Relaxed surfaces of Sc4Ir7As6 (Im-3m)

Miller indices refer to the conventional cell with roughly a = 8.2 Å. A slab's termination, or an adsorbate's site, needn't be the most stable one. Unless it was free, the lattice is the bulk crystal's, which may come from another functional.

A (111) slab with CH3 added as an adsorbate (As48CH3Ir56Sc32), relaxed in r2SCAN with the first 95 atoms held:
140
Lattice="11.5628 0 0 0 20.0274 0 0 0 24.341" pbc="T T F"
As 1.893 5.593 6.941
As 9.67 5.593 6.941
As 0 8.876 6.931
As 3.89 15.587 6.945
As 7.673 15.587 6.945
As 5.781 18.858 6.957
Ir 0 20.025 7.011
Sc 5.781 3.345 7.219
Sc 0 13.344 7.207
As 1.995 1.159 7.431
As 9.568 1.159 7.431
As 0 17.717 7.431
Ir 4.434 0.817 7.492
Ir 7.129 0.817 7.492
Sc 0 3.226 7.497
Ir 2.931 3.439 7.492
Ir 8.632 3.439 7.492
Ir 4.296 5.781 7.501
Ir 7.267 5.781 7.501
As 5.781 7.815 7.485
Sc 2.827 8.306 7.533
Sc 8.736 8.306 7.533
Ir 1.364 10.85 7.5
Ir 10.199 10.85 7.5
As 3.869 11.109 7.484
As 7.694 11.109 7.484
Ir 2.854 13.412 7.499
Sc 5.781 13.43 7.539
Ir 8.708 13.412 7.499
Ir 1.507 15.769 7.491
Ir 10.056 15.769 7.491
Sc 2.79 18.421 7.5
Sc 8.773 18.421 7.5
Ir 0 6.691 8.698
Ir 5.781 16.673 8.686
As 3.963 2.288 9.436
As 7.6 2.288 9.436
As 5.781 5.438 9.436
As 1.818 12.302 9.436
As 9.744 12.302 9.436
As 0 15.451 9.436
Sc 0 0 9.74
Ir 2.891 0 9.74
Sc 5.781 0 9.74
Ir 8.672 0 9.74
Ir 1.445 2.503 9.74
Ir 10.117 2.503 9.74
Sc 2.891 5.007 9.74
Sc 8.672 5.007 9.74
Ir 4.336 7.51 9.74
Ir 7.227 7.51 9.74
Sc 0 10.014 9.74
Ir 2.891 10.014 9.74
Sc 5.781 10.014 9.74
Ir 8.672 10.014 9.74
Ir 4.336 12.517 9.74
Ir 7.227 12.517 9.74
Sc 2.891 15.021 9.74
Sc 8.672 15.021 9.74
Ir 1.445 17.524 9.74
Ir 10.117 17.524 9.74
As 0 4.576 10.045
As 1.818 7.726 10.045
As 9.744 7.726 10.045
As 5.781 14.59 10.045
As 3.963 17.739 10.045
As 7.6 17.739 10.045
Ir 5.781 3.338 10.921
Ir 0 13.352 10.921
As 0 2.1 11.796
As 3.963 8.964 11.796
As 7.6 8.964 11.796
As 5.781 12.113 11.796
As 1.818 18.978 11.796
As 9.744 18.978 11.796
Sc 2.891 1.669 12.101
Sc 8.672 1.669 12.101
Ir 1.445 4.172 12.101
Ir 10.117 4.172 12.101
Sc 0 6.676 12.101
Ir 2.891 6.676 12.101
Sc 5.781 6.676 12.101
Ir 8.672 6.676 12.101
Ir 1.445 9.179 12.101
Ir 10.117 9.179 12.101
Sc 2.891 11.683 12.101
Sc 8.672 11.683 12.101
Ir 4.336 14.186 12.101
Ir 7.227 14.186 12.101
Sc 0 16.69 12.101
Ir 2.891 16.69 12.101
Sc 5.781 16.69 12.101
Ir 8.672 16.69 12.101
Ir 4.336 19.193 12.101
Ir 7.227 19.193 12.101
As 5.781 1.209 12.36
As 3.928 4.407 12.364
As 7.632 4.404 12.358
As 0.002 11.22 12.382
As 1.822 14.412 12.356
As 9.729 14.408 12.372
Ir 5.78 9.99 13.138
Ir 0.001 0.015 13.153
Ir 4.276 0.919 14.335
Ir 7.28 0.916 14.335
Ir 2.926 3.278 14.327
Ir 8.626 3.274 14.325
Sc 11.558 3.268 14.303
Ir 4.414 5.833 14.327
Ir 7.14 5.828 14.325
Sc 2.975 8.431 14.316
Sc 8.617 8.357 14.314
As 11.534 8.809 14.332
Ir 10.034 10.87 14.316
Ir 2.865 13.235 14.276
Ir 8.72 13.238 14.339
Sc 5.791 13.449 14.345
Ir 1.343 15.837 14.33
Ir 10.214 15.848 14.337
Sc 2.974 18.295 14.339
Sc 8.572 18.287 14.339
As 1.914 5.583 14.362
As 9.643 5.569 14.366
Ir 1.373 10.893 14.432
As 3.788 15.523 14.379
As 7.775 15.516 14.41
As 5.776 18.995 14.412
Sc 5.776 3.342 14.544
Sc 0.001 13.298 14.688
Ir 5.78 16.684 14.829
As 1.895 1.104 14.889
As 9.661 1.102 14.892
As 5.778 7.805 14.909
As 3.9 11.098 14.877
As 7.651 11.09 14.894
As 0.002 17.835 14.884
C 1.015 11.545 16.446
H 0.587 12.553 16.663
H 0.325 10.854 16.932
H 1.954 11.569 16.999
